Relaxed structures from a DFT study of a Si vacancy near the interface of pseudomorphic Si0.5Ge0.5 on Si(001)

They can include metastable forms and reference structures, such as a clean host or a free molecule. Learned potentials proposed many of the starting structures, and made any amorphous part.

A periodic cell (Ge60Si179, charge +1, net moment 1 μB), relaxed in r2SCAN:
239
Lattice="12.174 0 0 0 12.174 0 0 0 33.1968" pbc="T T T"
Ge 7.914 0.599 0.696
Si 11.595 1.822 0.681
Si 3.05 3.026 0.736
Si 6.68 4.269 0.677
Ge 10.351 5.475 0.672
Ge 1.839 6.675 0.721
Si 5.47 7.968 0.694
Ge 9.122 9.166 0.706
Ge 0.633 10.316 0.705
Si 4.272 11.575 0.73
Ge 0.029 0.026 2.117
Si 3.656 1.212 2.117
Ge 7.254 2.457 2.114
Ge 11 3.633 2.105
Si 2.418 4.822 2.117
Ge 6.078 6.113 2.058
Ge 9.789 7.321 2.134
Si 1.232 8.503 2.129
Si 4.896 9.767 2.102
Si 8.485 10.966 2.131
Si 1.866 0.622 3.521
Si 5.447 1.799 3.522
Ge 9.129 3.05 3.525
Si 0.629 4.266 3.525
Ge 4.232 5.483 3.505
Ge 7.901 6.737 3.53
Si 11.638 7.888 3.522
Ge 3.06 9.158 3.515
Si 6.685 10.371 3.516
Ge 10.321 11.565 3.512
Si 6.082 0.008 4.907
Ge 1.225 2.437 4.948
Ge 4.862 3.628 4.948
Si 0.025 6.074 4.893
Si 3.648 7.314 4.906
Si 7.287 8.571 4.9
Ge 10.994 9.71 4.91
Si 2.469 11.013 4.912
Ge 9.726 1.221 4.995
Ge 8.496 4.881 4.967
Si 7.851 0.63 6.332
Ge 10.393 5.489 6.349
Ge 1.845 6.67 6.316
Ge 5.474 7.915 6.294
Ge 9.123 9.102 6.324
Ge 0.645 10.428 6.338
Si 4.268 11.611 6.287
Si 11.576 1.827 6.378
Si 3.037 3.067 6.37
Si 6.684 4.233 6.358
Si 7.262 2.429 7.723
Si 10.989 3.64 7.729
Ge 1.203 8.533 7.741
Ge 4.852 9.789 7.705
Ge 8.55 11 7.724
Si 0.009 0.05 7.787
Ge 3.659 1.232 7.754
Si 2.461 4.863 7.755
Ge 6.079 6.065 7.758
Si 9.719 7.29 7.758
Ge 9.128 3.032 9.084
Si 7.92 6.708 9.124
Ge 6.7 10.383 9.15
Si 10.381 11.562 9.141
Si 1.819 0.633 9.166
Si 5.487 1.885 9.156
Ge 0.625 4.254 9.162
Si 4.242 5.46 9.16
Ge 11.524 7.915 9.183
Ge 3.034 9.165 9.183
Ge 8.514 4.889 10.523
Si 2.404 11.01 10.542
Ge 6.109 0.077 10.576
Ge 9.735 1.197 10.551
Si 1.261 2.431 10.575
Si 4.838 3.666 10.551
Si 0.03 6.092 10.571
Ge 3.653 7.281 10.593
Ge 7.313 8.512 10.563
Si 10.914 9.767 10.553
Ge 0.581 10.381 11.94
Si 7.935 0.635 12.008
Ge 11.599 1.818 11.972
Si 3.048 3.066 11.958
Ge 6.676 4.253 11.972
Ge 10.367 5.502 11.957
Si 1.809 6.657 11.981
Si 5.494 7.898 11.969
Si 9.123 9.2 11.957
Ge 4.218 11.617 11.954
Si 3.642 1.273 13.347
Ge 4.891 9.739 13.339
Si 7.331 2.44 13.379
Ge 10.951 3.66 13.421
Si 2.432 4.864 13.365
Ge 6.071 6.119 13.439
Ge 9.69 7.365 13.373
Ge 1.2 8.511 13.358
Si 8.556 10.995 13.359
Si 12.15 12.166 13.392
Ge 1.824 0.628 14.737
Ge 5.477 1.851 14.765
Si 9.089 3.069 14.792
Si 0.633 4.283 14.76
Si 4.217 5.465 14.789
Si 7.93 6.714 14.828
Ge 11.515 7.969 14.836
Ge 3.067 9.087 14.785
Ge 6.737 10.394 14.777
Si 10.346 11.569 14.769
Si 6.083 0.023 16.188
Ge 9.695 1.207 16.19
Ge 1.21 2.471 16.189
Si 4.86 3.68 16.17
Si 8.516 4.885 16.174
Ge 0.014 6.084 16.194
Si 3.663 7.263 16.187
Si 10.908 9.827 16.246
Ge 2.447 10.961 16.182
Ge 7.362 8.577 16.27
Si 6.688 4.276 17.525
Si 7.856 0.57 17.599
Si 11.54 1.835 17.57
Si 3.072 3.059 17.562
Si 10.327 5.476 17.553
Si 1.861 6.703 17.576
Si 5.471 7.897 17.556
Si 0.598 10.362 17.559
Si 4.287 11.582 17.557
Si 9.157 9.274 17.747
Si 3.638 1.216 18.912
Si 7.283 2.436 18.894
Si 10.937 3.66 18.927
Si 2.45 4.87 18.927
Si 6.102 6.087 18.918
Si 9.769 7.333 18.927
Si 1.246 8.538 18.911
Si 4.932 9.757 18.887
Si 12.11 12.158 18.909
Si 6.796 10.358 20.211
Si 10.241 11.438 20.182
Si 1.796 0.596 20.267
Si 5.467 1.833 20.27
Si 9.112 3.02 20.265
Si 0.612 4.25 20.269
Si 4.28 5.473 20.28
Si 7.942 6.68 20.269
Si 11.612 7.888 20.288
Si 3.088 9.145 20.272
Si 9.702 1.138 21.557
Si 1.21 2.42 21.625
Si 4.873 3.649 21.643
Si 8.532 4.851 21.634
Si 0.027 6.066 21.643
Si 3.678 7.309 21.625
Si 7.361 8.535 21.596
Si 10.959 9.719 21.612
Si 2.446 10.958 21.62
Si 6.137 12.17 21.582
Si 11.546 1.779 22.946
Si 7.922 0.596 22.99
Si 3.042 3.034 22.987
Si 6.706 4.254 22.995
Si 10.361 5.462 22.99
Si 1.85 6.69 22.993
Si 5.504 7.929 22.969
Si 9.156 9.114 23.001
Si 0.619 10.345 22.98
Si 4.289 11.551 22.961
Si 3.675 1.209 24.331
Si 10.954 3.618 24.327
Si 6.109 6.093 24.34
Si 1.225 8.516 24.342
Si 4.89 9.74 24.339
Si 8.533 10.945 24.35
Si 0.001 12.163 24.339
Si 7.317 2.427 24.35
Si 2.448 4.861 24.351
Si 9.755 7.286 24.357
Si 1.841 0.601 25.692
Si 5.491 1.818 25.706
Si 9.142 3.03 25.712
Si 0.611 4.243 25.694
Si 4.277 5.478 25.702
Si 7.927 6.688 25.716
Si 11.577 7.906 25.713
Si 3.055 9.129 25.699
Si 6.708 10.342 25.713
Si 10.356 11.557 25.713
Si 9.751 1.209 27.077
Si 1.233 2.429 27.06
Si 4.886 3.648 27.065
Si 8.533 4.857 27.073
Si 0.007 6.073 27.065
Si 3.66 7.301 27.061
Si 7.313 8.514 27.073
Si 10.965 9.733 27.075
Si 2.445 10.954 27.059
Si 6.096 12.168 27.07
Si 7.919 0.604 28.434
Si 11.584 1.821 28.43
Si 3.057 3.045 28.425
Si 6.707 4.25 28.436
Si 10.357 5.472 28.434
Si 1.834 6.691 28.426
Si 5.482 7.904 28.427
Si 9.135 9.128 28.437
Si 0.622 10.349 28.427
Si 4.267 11.563 28.427
Si 0.022 0 29.794
Si 3.66 1.217 29.789
Si 7.309 2.424 29.803
Si 10.972 3.646 29.795
Si 2.45 4.871 29.791
Si 6.088 6.078 29.791
Si 9.74 7.298 29.795
Si 1.226 8.525 29.787
Si 4.875 9.732 29.782
Si 8.527 10.957 29.799
Si 11.569 7.917 31.143
Si 6.691 10.348 31.15
Si 10.364 11.572 31.147
Si 1.846 0.607 31.167
Si 5.474 1.827 31.164
Si 9.142 3.035 31.154
Si 0.63 4.254 31.153
Si 4.268 5.478 31.167
Si 7.906 6.694 31.156
Si 3.055 9.131 31.152
Si 9.774 1.22 32.519
Si 1.244 2.435 32.532
Si 4.854 3.647 32.538
Si 8.494 4.854 32.504
Si 0.014 6.091 32.486
Si 3.675 7.318 32.521
Si 7.285 8.523 32.513
Si 10.963 9.746 32.498
Si 2.479 10.957 32.526
Si 6.063 12.164 32.515

A periodic cell (Ge60Si179, charge +1, net moment 1 μB), relaxed in r2SCAN:
239
Lattice="12.174 0 0 0 12.174 0 0 0 33.1968" pbc="T T T"
Ge 7.897 0.598 0.694
Si 11.578 1.821 0.678
Si 3.033 3.025 0.732
Si 6.661 4.269 0.674
Ge 10.333 5.473 0.671
Ge 1.822 6.672 0.718
Si 5.453 7.966 0.691
Ge 9.105 9.164 0.706
Ge 0.616 10.313 0.702
Si 4.255 11.574 0.728
Ge 0.016 0.024 2.114
Si 3.644 1.211 2.114
Ge 7.241 2.456 2.111
Ge 10.988 3.632 2.103
Si 2.407 4.819 2.115
Ge 6.066 6.112 2.057
Ge 9.777 7.319 2.133
Si 1.219 8.499 2.127
Si 4.883 9.765 2.1
Si 8.471 10.965 2.13
Si 1.856 0.615 3.517
Si 5.438 1.793 3.521
Ge 9.12 3.043 3.524
Si 0.62 4.259 3.524
Ge 4.226 5.475 3.505
Ge 7.894 6.73 3.531
Si 11.629 7.881 3.522
Ge 3.05 9.149 3.512
Si 6.675 10.364 3.515
Ge 10.311 11.558 3.511
Si 6.077 0.001 4.905
Ge 1.22 2.429 4.946
Ge 4.861 3.619 4.95
Si 0.019 6.066 4.894
Si 3.643 7.305 4.905
Si 7.281 8.563 4.902
Ge 10.986 9.703 4.91
Si 2.462 11.006 4.907
Ge 9.721 1.215 4.995
Ge 8.493 4.873 4.969
Si 7.85 0.616 6.333
Ge 1.843 6.658 6.317
Ge 5.472 7.9 6.295
Ge 9.12 9.088 6.328
Ge 0.642 10.419 6.335
Si 4.264 11.596 6.281
Si 11.575 1.816 6.378
Si 3.035 3.055 6.369
Si 6.689 4.215 6.363
Ge 10.393 5.476 6.353
Ge 3.659 1.216 7.748
Si 7.271 2.412 7.732
Si 10.995 3.627 7.736
Ge 1.204 8.525 7.736
Ge 4.852 9.776 7.702
Ge 8.552 10.988 7.728
Si 0.01 0.04 7.788
Si 2.463 4.849 7.755
Ge 6.082 6.048 7.759
Si 9.72 7.277 7.764
Ge 9.145 3.004 9.097
Si 7.923 6.684 9.13
Ge 6.704 10.362 9.15
Si 10.387 11.545 9.145
Si 1.826 0.618 9.164
Si 5.489 1.858 9.152
Ge 0.634 4.236 9.171
Si 4.249 5.436 9.16
Ge 11.534 7.902 9.181
Ge 3.038 9.15 9.177
Si 4.838 3.632 10.55
Ge 8.52 4.862 10.529
Si 2.413 10.996 10.539
Ge 6.116 0.056 10.579
Ge 9.765 1.171 10.576
Si 1.276 2.412 10.585
Si 0.041 6.084 10.57
Ge 3.665 7.263 10.582
Ge 7.319 8.494 10.566
Si 10.925 9.753 10.557
Ge 10.379 5.486 11.948
Ge 0.601 10.362 11.94
Si 7.947 0.611 12.01
Ge 11.643 1.779 12.005
Si 3.063 3.032 11.978
Ge 6.673 4.201 11.967
Si 1.835 6.638 11.976
Si 5.497 7.881 11.966
Si 9.135 9.178 11.956
Ge 4.227 11.592 11.954
Ge 1.229 8.49 13.35
Ge 4.899 9.72 13.349
Si 3.66 1.234 13.378
Si 7.337 2.403 13.398
Ge 10.973 3.65 13.405
Si 2.439 4.843 13.368
Ge 6.06 6.075 13.41
Ge 9.696 7.343 13.371
Si 8.579 10.978 13.357
Si 0.049 12.122 13.441
Ge 1.917 0.545 14.841
Ge 5.485 1.792 14.803
Si 9.114 3.068 14.766
Si 0.649 4.25 14.761
Si 4.23 5.429 14.791
Si 7.902 6.659 14.787
Ge 11.554 7.938 14.802
Ge 3.08 9.076 14.81
Ge 6.751 10.386 14.766
Si 10.381 11.551 14.757
Ge 9.762 1.236 16.137
Ge 1.245 2.441 16.198
Si 4.868 3.652 16.181
Si 8.517 4.87 16.165
Ge 0.013 6.05 16.185
Si 3.647 7.239 16.201
Ge 7.312 8.518 16.206
Si 10.975 9.785 16.184
Si 6.103 12.142 16.256
Ge 2.616 10.879 16.38
Si 7.933 0.642 17.53
Si 6.686 4.281 17.517
Si 5.447 7.874 17.537
Si 11.572 1.828 17.572
Si 3.102 2.993 17.574
Si 10.321 5.46 17.553
Si 1.845 6.657 17.581
Si 9.169 9.16 17.564
Si 0.618 10.334 17.584
Si 4.569 11.35 17.879
Si 3.698 1.142 18.944
Si 7.286 2.459 18.903
Si 10.936 3.648 18.921
Si 2.445 4.822 18.932
Si 6.059 6.1 18.927
Si 9.731 7.307 18.902
Si 1.203 8.491 18.921
Si 8.475 10.985 18.89
Si 12.155 12.166 18.921
Si 6.452 10.457 19.997
Si 1.819 0.598 20.271
Si 5.469 1.871 20.293
Si 9.103 3.062 20.273
Si 0.594 4.25 20.275
Si 4.243 5.477 20.289
Si 7.887 6.729 20.255
Si 11.546 7.896 20.28
Si 3.021 9.106 20.255
Si 10.308 11.573 20.271
Si 7.153 8.617 21.469
Si 6.044 0.003 21.583
Si 9.707 1.227 21.628
Si 1.2 2.426 21.631
Si 8.493 4.897 21.626
Si 12.154 6.077 21.636
Si 3.622 7.31 21.626
Si 10.917 9.74 21.613
Si 2.422 10.938 21.609
Si 4.85 3.675 21.657
Si 9.027 9.164 22.898
Si 7.88 0.597 22.965
Si 11.54 1.828 22.986
Si 3.018 3.047 22.995
Si 6.681 4.278 22.997
Si 10.318 5.485 22.987
Si 1.796 6.696 22.992
Si 5.45 7.936 22.957
Si 0.577 10.344 22.974
Si 4.236 11.57 22.972
Si 12.147 0 24.342
Si 3.628 1.218 24.344
Si 7.274 2.43 24.333
Si 10.928 3.657 24.347
Si 6.067 6.113 24.336
Si 9.672 7.336 24.296
Si 1.185 8.528 24.342
Si 4.842 9.748 24.336
Si 8.486 10.956 24.33
Si 2.409 4.873 24.353
Si 1.8 0.614 25.703
Si 5.455 1.828 25.702
Si 9.105 3.035 25.701
Si 0.579 4.27 25.709
Si 4.241 5.49 25.699
Si 7.889 6.706 25.701
Si 11.51 7.932 25.678
Si 3.016 9.138 25.699
Si 6.667 10.349 25.701
Si 10.318 11.562 25.697
Si 6.065 0.002 27.064
Si 9.716 1.215 27.066
Si 1.195 2.443 27.066
Si 4.852 3.66 27.059
Si 8.497 4.869 27.058
Si 12.132 6.105 27.053
Si 3.624 7.312 27.061
Si 7.28 8.527 27.067
Si 10.927 9.745 27.067
Si 2.413 10.964 27.062
Si 7.889 0.609 28.429
Si 11.548 1.827 28.427
Si 3.026 3.053 28.423
Si 6.676 4.26 28.428
Si 10.322 5.479 28.425
Si 1.794 6.709 28.418
Si 5.453 7.912 28.422
Si 9.104 9.136 28.433
Si 0.589 10.355 28.422
Si 4.239 11.57 28.424
Si 12.167 0.006 29.79
Si 3.634 1.225 29.786
Si 7.283 2.433 29.795
Si 10.941 3.654 29.789
Si 2.416 4.882 29.781
Si 6.061 6.086 29.787
Si 9.71 7.305 29.789
Si 1.198 8.536 29.787
Si 4.85 9.739 29.779
Si 8.501 10.964 29.797
Si 0.603 4.257 31.148
Si 11.544 7.919 31.139
Si 6.668 10.351 31.148
Si 10.34 11.575 31.145
Si 1.822 0.609 31.162
Si 5.451 1.831 31.16
Si 9.116 3.04 31.151
Si 4.24 5.484 31.159
Si 7.882 6.698 31.153
Si 3.032 9.136 31.15
Si 9.754 1.224 32.516
Si 1.223 2.438 32.527
Si 4.832 3.653 32.532
Si 8.473 4.858 32.502
Si 12.167 6.093 32.483
Si 3.655 7.321 32.517
Si 7.265 8.526 32.511
Si 10.942 9.748 32.495
Si 2.459 10.961 32.524
Si 6.043 12.168 32.512

A periodic cell (Ge60Si179, charge +2), relaxed in r2SCAN:
239
Lattice="12.174 0 0 0 12.174 0 0 0 33.1968" pbc="T T T"
Ge 7.915 0.598 0.696
Si 11.595 1.821 0.681
Si 3.05 3.025 0.737
Si 6.68 4.267 0.677
Ge 10.35 5.474 0.672
Ge 1.839 6.673 0.722
Si 5.47 7.966 0.695
Ge 9.122 9.164 0.706
Ge 0.633 10.314 0.705
Si 4.272 11.574 0.73
Ge 0.028 0.024 2.117
Si 3.656 1.209 2.117
Ge 7.254 2.454 2.113
Ge 10.999 3.631 2.104
Si 2.418 4.82 2.116
Ge 6.078 6.111 2.058
Ge 9.788 7.319 2.133
Si 1.232 8.5 2.129
Si 4.896 9.765 2.102
Si 8.484 10.963 2.131
Si 1.866 0.615 3.519
Si 5.448 1.793 3.52
Ge 9.13 3.044 3.523
Si 0.63 4.26 3.523
Ge 4.234 5.478 3.503
Ge 7.903 6.73 3.529
Si 11.638 7.882 3.521
Ge 3.061 9.152 3.513
Si 6.686 10.365 3.515
Ge 10.321 11.559 3.51
Si 6.082 0.001 4.904
Ge 1.225 2.43 4.945
Ge 4.864 3.621 4.944
Si 0.025 6.067 4.891
Si 3.649 7.306 4.903
Si 7.288 8.563 4.899
Ge 10.993 9.703 4.907
Si 2.467 11.005 4.91
Ge 9.726 1.215 4.992
Ge 8.497 4.874 4.965
Si 7.852 0.62 6.329
Ge 10.396 5.478 6.347
Ge 1.847 6.661 6.313
Ge 5.476 7.904 6.29
Ge 9.124 9.09 6.323
Ge 0.645 10.418 6.335
Si 4.268 11.6 6.281
Si 11.578 1.817 6.374
Si 3.038 3.057 6.364
Si 6.686 4.222 6.354
Ge 3.658 1.22 7.747
Si 7.263 2.419 7.719
Si 10.994 3.629 7.727
Si 2.464 4.852 7.749
Ge 1.203 8.521 7.737
Ge 4.852 9.777 7.698
Ge 8.551 10.989 7.721
Si 0.009 0.04 7.782
Ge 6.08 6.053 7.754
Si 9.72 7.277 7.757
Si 5.486 1.869 9.147
Ge 9.131 3.018 9.076
Si 7.92 6.694 9.121
Ge 6.7 10.37 9.143
Si 10.383 11.549 9.136
Si 1.821 0.622 9.159
Ge 0.632 4.24 9.16
Si 4.244 5.446 9.154
Ge 11.527 7.899 9.181
Ge 3.036 9.153 9.175
Ge 9.739 1.184 10.545
Si 4.836 3.645 10.544
Ge 8.516 4.871 10.52
Si 10.916 9.753 10.549
Si 2.404 10.998 10.531
Ge 6.109 0.062 10.569
Si 1.271 2.417 10.574
Si 0.035 6.074 10.57
Ge 3.651 7.267 10.583
Ge 7.311 8.498 10.558
Si 9.123 9.184 11.947
Ge 0.586 10.366 11.93
Ge 4.217 11.605 11.943
Si 7.938 0.618 11.997
Ge 11.604 1.806 11.962
Si 3.058 3.049 11.964
Ge 6.674 4.229 11.96
Ge 10.367 5.482 11.951
Si 1.814 6.641 11.977
Si 5.491 7.883 11.96
Ge 4.877 9.723 13.325
Si 8.557 10.979 13.349
Si 3.656 1.249 13.358
Si 7.339 2.417 13.377
Ge 10.96 3.64 13.421
Si 2.435 4.849 13.364
Ge 6.06 6.089 13.419
Ge 9.691 7.347 13.363
Ge 1.203 8.498 13.351
Si 12.163 12.156 13.378
Ge 1.828 0.618 14.737
Si 10.356 11.558 14.745
Ge 5.499 1.831 14.778
Si 9.091 3.057 14.788
Si 0.637 4.277 14.758
Si 4.218 5.448 14.789
Si 7.92 6.67 14.791
Ge 11.516 7.953 14.821
Ge 3.062 9.076 14.786
Ge 6.729 10.373 14.75
Ge 9.727 1.187 16.186
Ge 1.223 2.469 16.184
Si 4.869 3.661 16.176
Si 8.519 4.867 16.174
Ge 0.012 6.079 16.193
Si 3.655 7.247 16.186
Ge 7.321 8.522 16.209
Si 10.912 9.821 16.225
Ge 2.441 10.951 16.185
Si 6.1 12.148 16.209
Si 6.7 4.244 17.525
Si 10.321 5.489 17.549
Si 7.9 0.545 17.592
Si 11.555 1.853 17.569
Si 3.078 3.053 17.567
Si 1.853 6.699 17.577
Si 5.464 7.872 17.551
Si 9.113 9.219 17.623
Si 0.586 10.362 17.564
Si 4.283 11.564 17.564
Si 12.123 0.005 18.91
Si 3.648 1.211 18.915
Si 7.306 2.399 18.919
Si 10.94 3.675 18.928
Si 2.452 4.87 18.928
Si 6.105 6.062 18.919
Si 9.748 7.354 18.923
Si 1.241 8.54 18.91
Si 4.93 9.736 18.891
Si 6.784 10.363 20.215
Si 1.806 0.609 20.276
Si 5.469 1.83 20.28
Si 9.121 3.047 20.278
Si 0.612 4.266 20.273
Si 4.277 5.474 20.284
Si 7.931 6.692 20.269
Si 11.595 7.913 20.278
Si 3.081 9.145 20.275
Si 10.297 11.553 20.262
Si 9.712 1.205 21.617
Si 1.213 2.437 21.629
Si 4.877 3.655 21.646
Si 8.53 4.873 21.642
Si 0.016 6.087 21.639
Si 3.674 7.313 21.628
Si 7.355 8.543 21.601
Si 10.941 9.739 21.612
Si 2.445 10.963 21.622
Si 6.136 12.172 21.594
Si 7.916 0.61 23.008
Si 11.569 1.814 22.982
Si 3.046 3.045 22.993
Si 6.705 4.266 23
Si 10.36 5.48 22.995
Si 1.842 6.702 22.993
Si 5.497 7.939 22.974
Si 9.147 9.129 23.006
Si 0.613 10.361 22.982
Si 4.285 11.558 22.97
Si 3.673 1.219 24.337
Si 10.957 3.647 24.348
Si 6.108 6.104 24.344
Si 1.219 8.526 24.343
Si 4.886 9.748 24.346
Si 0.001 0 24.351
Si 7.312 2.442 24.362
Si 2.445 4.873 24.353
Si 9.752 7.3 24.362
Si 8.53 10.956 24.36
Si 1.843 0.609 25.701
Si 5.487 1.829 25.714
Si 9.141 3.042 25.72
Si 0.617 4.26 25.707
Si 4.274 5.49 25.704
Si 7.924 6.698 25.72
Si 11.575 7.917 25.718
Si 3.049 9.14 25.703
Si 6.704 10.35 25.72
Si 10.355 11.566 25.722
Si 6.093 0.003 27.076
Si 9.75 1.219 27.083
Si 1.232 2.439 27.067
Si 4.882 3.66 27.069
Si 8.531 4.869 27.079
Si 0.006 6.088 27.074
Si 3.656 7.31 27.065
Si 7.311 8.523 27.079
Si 10.964 9.742 27.082
Si 2.444 10.962 27.067
Si 7.918 0.611 28.438
Si 11.583 1.828 28.434
Si 3.057 3.052 28.43
Si 6.705 4.258 28.44
Si 10.356 5.479 28.439
Si 1.834 6.7 28.433
Si 5.48 7.911 28.43
Si 9.134 9.134 28.442
Si 0.621 10.355 28.433
Si 4.267 11.569 28.433
Si 0.021 0.006 29.799
Si 3.659 1.223 29.793
Si 7.307 2.431 29.805
Si 10.971 3.652 29.799
Si 2.447 4.877 29.795
Si 6.085 6.084 29.794
Si 9.738 7.304 29.799
Si 1.225 8.532 29.794
Si 4.873 9.737 29.787
Si 8.526 10.963 29.803
Si 11.569 7.92 31.146
Si 10.364 11.575 31.149
Si 1.846 0.61 31.169
Si 5.474 1.83 31.166
Si 9.142 3.039 31.156
Si 0.629 4.257 31.156
Si 4.267 5.481 31.17
Si 7.905 6.697 31.158
Si 3.055 9.134 31.157
Si 6.691 10.35 31.152
Si 9.773 1.223 32.521
Si 1.244 2.437 32.534
Si 4.853 3.649 32.539
Si 8.493 4.856 32.505
Si 0.013 6.093 32.489
Si 3.674 7.32 32.523
Si 7.284 8.524 32.514
Si 10.962 9.749 32.5
Si 2.478 10.96 32.529
Si 6.062 12.166 32.516
